Relaxed structures from a DFT study of NH adsorbed on amorphous Al2O3 with 7.2 OH per nm²

They can include metastable forms and reference structures, such as a clean host or a free molecule. Learned potentials proposed many of the starting structures, and made any amorphous part.

A slab (Al36H15NO61), relaxed in r2SCAN+rVV10 with the first 52 atoms held:
113
Lattice="10.3634 0 0 -0.0736 10.699 0 0 0 29" pbc="T T F"
H 0.559 4.656 5
H 9.607 0.713 5.199
H 5.632 10.403 5.731
O 0.467 5.129 5.829
O 9.748 10.666 5.761
H 9.216 6.821 6.071
O 5.081 10.394 6.52
H 5.85 3.325 6.611
H 1.074 0.032 6.696
O 8.667 6.339 6.703
O 9.895 2.857 6.856
O 7.309 9.059 6.923
O 7.394 1.112 7.008
O 5.21 2.731 7.013
O 2.407 3.369 7.13
Al 9.449 4.684 7.081
Al 1.776 5.05 7.104
O 2.843 6.349 7.106
Al 8.641 10.293 7.097
O 1.708 0.529 7.281
Al 1.059 2.227 7.485
Al 5.694 1.061 7.626
O 7.882 4.029 7.639
O 9.609 8.793 7.656
Al 8.473 2.212 7.85
Al 5.698 9.097 7.78
Al 8.071 7.673 7.858
O 3.776 9.044 8.201
Al 3.864 3.176 8.336
O 0.419 4.942 8.326
O 9.387 0.712 8.424
Al 3.141 7.388 8.432
O 4.031 1.361 8.509
O 6.329 7.542 8.528
Al 2.936 10.63 8.5
O 5.972 10.427 8.972
Al 6.879 4.149 9.114
O 0.801 2.328 9.245
O 5.134 4.168 9.174
Al 10.305 8.272 9.16
O 1.593 7.613 9.329
O 9.011 7.104 9.36
O 7.605 2.534 9.503
O 2.728 4.054 9.619
Al 0.226 0.58 9.739
O 4.096 6.629 9.674
Al 0.954 4.024 9.782
O 1.936 10.629 9.955
O 7.274 5.504 10.122
Al 5.875 6.843 10.183
O 9.971 9.604 10.252
Al 4.009 4.947 10.604
Al 5.904 10.128 10.639
Al 8.899 5.928 10.708
O 10.035 4.537 10.938
Al 8.031 1.835 11.087
Al 1.994 7.254 11.077
O 9.736 1.3 11.22
O 6.379 8.466 11.207
O 4.402 10.541 11.487
O 6.872 0.601 11.57
O 2.482 5.641 11.579
O 5.233 5.971 11.622
O 4.554 3.546 11.734
O 0.276 7.402 11.653
Al 2.577 10.388 11.674
Al 10.111 9.111 11.898
O 2.743 8.531 12.045
O 7.714 3.162 12.201
O 2.364 1.416 12.331
O 8.589 5.899 12.524
O 0.902 10.228 12.513
Al 0.462 1.224 12.663
Al 6.05 3.384 12.736
Al 3.525 2.609 12.831
Al 9.575 4.267 12.841
Al 7.079 8.547 12.897
O 8.826 8.573 12.929
Al 5.369 0.246 13.017
O 0.335 2.905 13.192
Al 2.235 5.348 13.325
Al 5.105 6.164 13.323
Al 9.948 7.004 13.438
O 5.124 1.938 13.505
O 0.506 5.463 13.54
H 1.2 3.246 13.581
O 2.696 3.763 13.806
O 6.46 7.181 13.81
O 6.65 10.046 13.789
O 9.464 0.746 13.934
O 6.041 4.738 13.9
O 3.472 6.584 13.882
Al 2.837 8.341 13.912
O 3.919 9.983 13.889
Al 7.615 5.701 14.106
O 0.98 8.018 14.145
O 8.593 4.193 14.438
Al 8.031 0.068 14.838
O 8.84 6.792 14.945
H 3.925 10.026 14.863
H 6.284 1.866 14.988
H 0.882 8.232 15.082
N 9.609 1.313 15.316
O 7.189 1.658 15.27
H 8.54 7.653 15.313
Al 8.557 2.858 15.567
H 0.155 1.031 15.658
O 2.934 8.659 15.677
O 8.238 9.386 15.864
H 3.133 7.938 16.273
H 8.722 9.535 16.677
O 8.568 3.309 17.21
H 8.926 4.145 17.502

A slab (Al36H15NO61), relaxed in r2SCAN+rVV10 with the first 52 atoms held:
113
Lattice="10.3634 0 0 -0.0736 10.699 0 0 0 29" pbc="T T F"
H 0.559 4.656 5
H 9.607 0.713 5.199
H 5.632 10.403 5.731
O 0.467 5.129 5.829
O 9.748 10.666 5.761
H 9.216 6.821 6.071
O 5.081 10.394 6.52
H 5.85 3.325 6.611
H 1.074 0.032 6.696
O 8.667 6.339 6.703
O 9.895 2.857 6.856
O 7.309 9.059 6.923
O 7.394 1.112 7.008
O 5.21 2.731 7.013
O 2.407 3.369 7.13
Al 9.449 4.684 7.081
Al 1.776 5.05 7.104
O 2.843 6.349 7.106
Al 8.641 10.293 7.097
O 1.708 0.529 7.281
Al 1.059 2.227 7.485
Al 5.694 1.061 7.626
O 7.882 4.029 7.639
O 9.609 8.793 7.656
Al 8.473 2.212 7.85
Al 5.698 9.097 7.78
Al 8.071 7.673 7.858
O 3.776 9.044 8.201
Al 3.864 3.176 8.336
O 0.419 4.942 8.326
O 9.387 0.712 8.424
Al 3.141 7.388 8.432
O 4.031 1.361 8.509
O 6.329 7.542 8.528
Al 2.936 10.63 8.5
O 5.972 10.427 8.972
Al 6.879 4.149 9.114
O 0.801 2.328 9.245
O 5.134 4.168 9.174
Al 10.305 8.272 9.16
O 1.593 7.613 9.329
O 9.011 7.104 9.36
O 7.605 2.534 9.503
O 2.728 4.054 9.619
Al 0.226 0.58 9.739
O 4.096 6.629 9.674
Al 0.954 4.024 9.782
O 1.936 10.629 9.955
O 7.274 5.504 10.122
Al 5.875 6.843 10.183
O 9.971 9.604 10.252
Al 4.009 4.947 10.604
Al 5.909 10.107 10.633
Al 8.9 5.93 10.697
O 10.031 4.511 10.925
Al 8.023 1.811 11.079
Al 1.993 7.282 11.093
O 9.734 1.295 11.208
O 6.388 8.445 11.187
O 4.41 10.544 11.452
O 6.876 0.572 11.584
O 2.523 5.694 11.647
O 5.222 5.997 11.647
O 0.252 7.382 11.627
Al 2.576 10.433 11.648
O 4.511 3.579 11.76
Al 10.111 9.098 11.9
O 2.68 8.61 12.012
O 2.276 1.434 12.231
O 7.686 3.143 12.17
O 8.579 5.879 12.493
O 0.89 10.193 12.602
Al 0.356 1.159 12.722
Al 3.488 2.554 12.775
Al 6.03 3.369 12.769
Al 9.541 4.239 12.766
Al 7.072 8.477 12.874
O 8.82 8.581 12.937
Al 5.386 0.279 12.982
Al 2.142 5.211 13.308
O 0.219 2.835 13.354
Al 5.159 6.184 13.369
Al 9.929 6.947 13.404
O 5.09 1.941 13.461
O 0.445 5.384 13.468
H 1.226 3.161 13.645
O 2.498 3.58 13.767
O 6.591 7.11 13.825
O 6.577 9.961 13.772
O 3.768 10.241 13.816
O 9.341 0.85 13.916
O 6.085 4.713 13.907
Al 2.636 8.709 13.903
Al 7.663 5.6 14.121
O 3.906 7.41 14.056
O 0.976 7.878 14.112
N 3.486 6.017 14.322
O 8.619 4.08 14.375
H 3.52 10.619 14.672
Al 7.994 10.608 14.677
Al 9.164 2.455 14.86
O 8.906 6.691 14.946
H 0.88 8.094 15.055
H 3.548 5.873 15.326
H 8.599 7.545 15.316
O 7.581 1.519 15.38
O 2.319 9.197 15.615
O 8.411 9.362 15.808
H 7.049 1.723 16.148
O 10.109 2.385 16.293
H 3.017 9.159 16.268
H 9.102 9.566 16.443
H 0.281 3.13 16.557

A slab (Al36H15NO61), relaxed in r2SCAN+rVV10 with the first 52 atoms held:
113
Lattice="10.3634 0 0 -0.0736 10.699 0 0 0 29" pbc="T T F"
H 0.559 4.656 5
H 9.607 0.713 5.199
H 5.632 10.403 5.731
O 0.467 5.129 5.829
O 9.748 10.666 5.761
H 9.216 6.821 6.071
O 5.081 10.394 6.52
H 5.85 3.325 6.611
H 1.074 0.032 6.696
O 8.667 6.339 6.703
O 9.895 2.857 6.856
O 7.309 9.059 6.923
O 7.394 1.112 7.008
O 5.21 2.731 7.013
O 2.407 3.369 7.13
Al 9.449 4.684 7.081
Al 1.776 5.05 7.104
O 2.843 6.349 7.106
Al 8.641 10.293 7.097
O 1.708 0.529 7.281
Al 1.059 2.227 7.485
Al 5.694 1.061 7.626
O 7.882 4.029 7.639
O 9.609 8.793 7.656
Al 8.473 2.212 7.85
Al 5.698 9.097 7.78
Al 8.071 7.673 7.858
O 3.776 9.044 8.201
Al 3.864 3.176 8.336
O 0.419 4.942 8.326
O 9.387 0.712 8.424
Al 3.141 7.388 8.432
O 4.031 1.361 8.509
O 6.329 7.542 8.528
Al 2.936 10.63 8.5
O 5.972 10.427 8.972
Al 6.879 4.149 9.114
O 0.801 2.328 9.245
O 5.134 4.168 9.174
Al 10.305 8.272 9.16
O 1.593 7.613 9.329
O 9.011 7.104 9.36
O 7.605 2.534 9.503
O 2.728 4.054 9.619
Al 0.226 0.58 9.739
O 4.096 6.629 9.674
Al 0.954 4.024 9.782
O 1.936 10.629 9.955
O 7.274 5.504 10.122
Al 5.875 6.843 10.183
O 9.971 9.604 10.252
Al 4.009 4.947 10.604
Al 8.886 5.938 10.699
Al 5.949 10.142 10.674
O 10.077 4.57 10.975
Al 8.073 1.777 11.059
Al 1.954 7.254 11.066
O 9.829 1.389 11.202
O 6.332 8.406 11.184
O 7.28 0.303 11.43
O 2.47 5.65 11.583
O 5.227 5.947 11.613
O 4.449 10.565 11.575
O 0.244 7.45 11.691
Al 2.566 10.387 11.703
O 4.497 3.55 11.792
Al 10.046 9.158 11.893
O 2.729 8.517 11.996
O 7.564 3.005 12.194
O 2.297 1.428 12.33
O 8.63 5.946 12.513
O 0.867 10.216 12.548
Al 0.422 1.221 12.703
Al 3.47 2.587 12.849
Al 5.98 3.263 12.811
Al 9.742 4.417 12.831
Al 7.022 8.538 12.838
O 8.786 8.666 13.004
Al 5.012 0.09 13.308
Al 2.288 5.366 13.324
Al 5.133 6.134 13.304
O 0.322 2.939 13.362
Al 9.955 7.087 13.488
O 4.998 1.856 13.555
O 0.581 5.582 13.581
H 1.256 3.26 13.706
O 2.637 3.759 13.832
O 6.481 7.151 13.788
Al 2.813 8.369 13.839
O 6.49 9.999 13.762
O 9.403 0.929 13.897
O 6.04 4.702 13.912
O 3.495 6.614 13.89
O 3.593 9.928 14.004
Al 7.637 5.63 14.062
O 8.666 4.152 14.307
O 0.99 8.125 14.253
Al 7.981 10.675 14.532
H 0.631 8.894 14.716
Al 9.147 2.512 14.817
O 8.833 6.748 14.944
O 7.564 1.579 15.265
H 8.535 7.592 15.339
O 8.473 9.466 15.697
H 6.829 1.842 15.816
O 3.095 8.163 15.906
H 3.432 10.062 15.974
H 3.836 7.586 16.119
O 10.079 2.466 16.264
H 0.183 3.249 16.55
H 8.689 9.758 16.584
N 3.321 9.356 16.709
H 2.41 9.509 17.136

A slab (Al36H15NO61), relaxed in r2SCAN+rVV10 with the first 52 atoms held:
113
Lattice="10.3634 0 0 -0.0736 10.699 0 0 0 29" pbc="T T F"
H 0.559 4.656 5
H 9.607 0.713 5.199
H 5.632 10.403 5.731
O 0.467 5.129 5.829
O 9.748 10.666 5.761
H 9.216 6.821 6.071
O 5.081 10.394 6.52
H 5.85 3.325 6.611
H 1.074 0.032 6.696
O 8.667 6.339 6.703
O 9.895 2.857 6.856
O 7.309 9.059 6.923
O 7.394 1.112 7.008
O 5.21 2.731 7.013
O 2.407 3.369 7.13
Al 9.449 4.684 7.081
Al 1.776 5.05 7.104
O 2.843 6.349 7.106
Al 8.641 10.293 7.097
O 1.708 0.529 7.281
Al 1.059 2.227 7.485
Al 5.694 1.061 7.626
O 7.882 4.029 7.639
O 9.609 8.793 7.656
Al 8.473 2.212 7.85
Al 5.698 9.097 7.78
Al 8.071 7.673 7.858
O 3.776 9.044 8.201
Al 3.864 3.176 8.336
O 0.419 4.942 8.326
O 9.387 0.712 8.424
Al 3.141 7.388 8.432
O 4.031 1.361 8.509
O 6.329 7.542 8.528
Al 2.936 10.63 8.5
O 5.972 10.427 8.972
Al 6.879 4.149 9.114
O 0.801 2.328 9.245
O 5.134 4.168 9.174
Al 10.305 8.272 9.16
O 1.593 7.613 9.329
O 9.011 7.104 9.36
O 7.605 2.534 9.503
O 2.728 4.054 9.619
Al 0.226 0.58 9.739
O 4.096 6.629 9.674
Al 0.954 4.024 9.782
O 1.936 10.629 9.955
O 7.274 5.504 10.122
Al 5.875 6.843 10.183
O 9.971 9.604 10.252
Al 4.009 4.947 10.604
Al 5.887 10.119 10.64
Al 8.893 5.935 10.703
O 10.05 4.541 10.949
Al 8.015 1.817 11.088
Al 1.985 7.264 11.079
O 9.743 1.323 11.216
O 6.375 8.45 11.193
O 4.389 10.535 11.497
O 6.883 0.555 11.578
O 2.478 5.651 11.572
O 5.232 5.974 11.624
O 0.264 7.414 11.656
Al 2.554 10.397 11.683
O 4.515 3.565 11.767
Al 10.095 9.116 11.895
O 2.73 8.539 12.046
O 7.634 3.122 12.183
O 2.309 1.421 12.332
O 8.608 5.92 12.51
O 0.881 10.214 12.538
Al 0.397 1.194 12.718
Al 3.491 2.591 12.832
Al 6.011 3.336 12.785
Al 9.66 4.349 12.804
Al 7.069 8.504 12.875
Al 5.359 0.235 13.034
O 8.819 8.609 12.958
O 0.297 2.905 13.343
Al 2.262 5.364 13.318
Al 5.124 6.15 13.329
O 5.068 1.908 13.499
O 0.538 5.487 13.529
Al 9.97 7.03 13.464
H 1.236 3.249 13.655
O 2.625 3.745 13.798
O 6.491 7.146 13.808
O 6.627 9.992 13.786
O 9.405 0.91 13.937
O 6.041 4.718 13.918
O 3.488 6.587 13.885
Al 2.806 8.349 13.907
O 3.908 9.954 13.901
Al 7.641 5.627 14.093
O 0.999 7.988 14.186
O 8.649 4.129 14.345
Al 8.043 10.647 14.665
Al 9.172 2.508 14.865
O 8.856 6.733 14.943
H 3.843 10.123 14.856
H 0.988 7.992 15.196
H 8.569 7.583 15.338
O 7.612 1.561 15.366
O 2.979 8.683 15.698
O 8.446 9.409 15.81
H 7.014 1.77 16.083
O 10.134 2.474 16.289
H 9.154 9.585 16.432
H 0.314 3.227 16.515
N 1.95 8.169 16.542
H 2.344 7.359 17.017
H 1.815 8.876 17.26
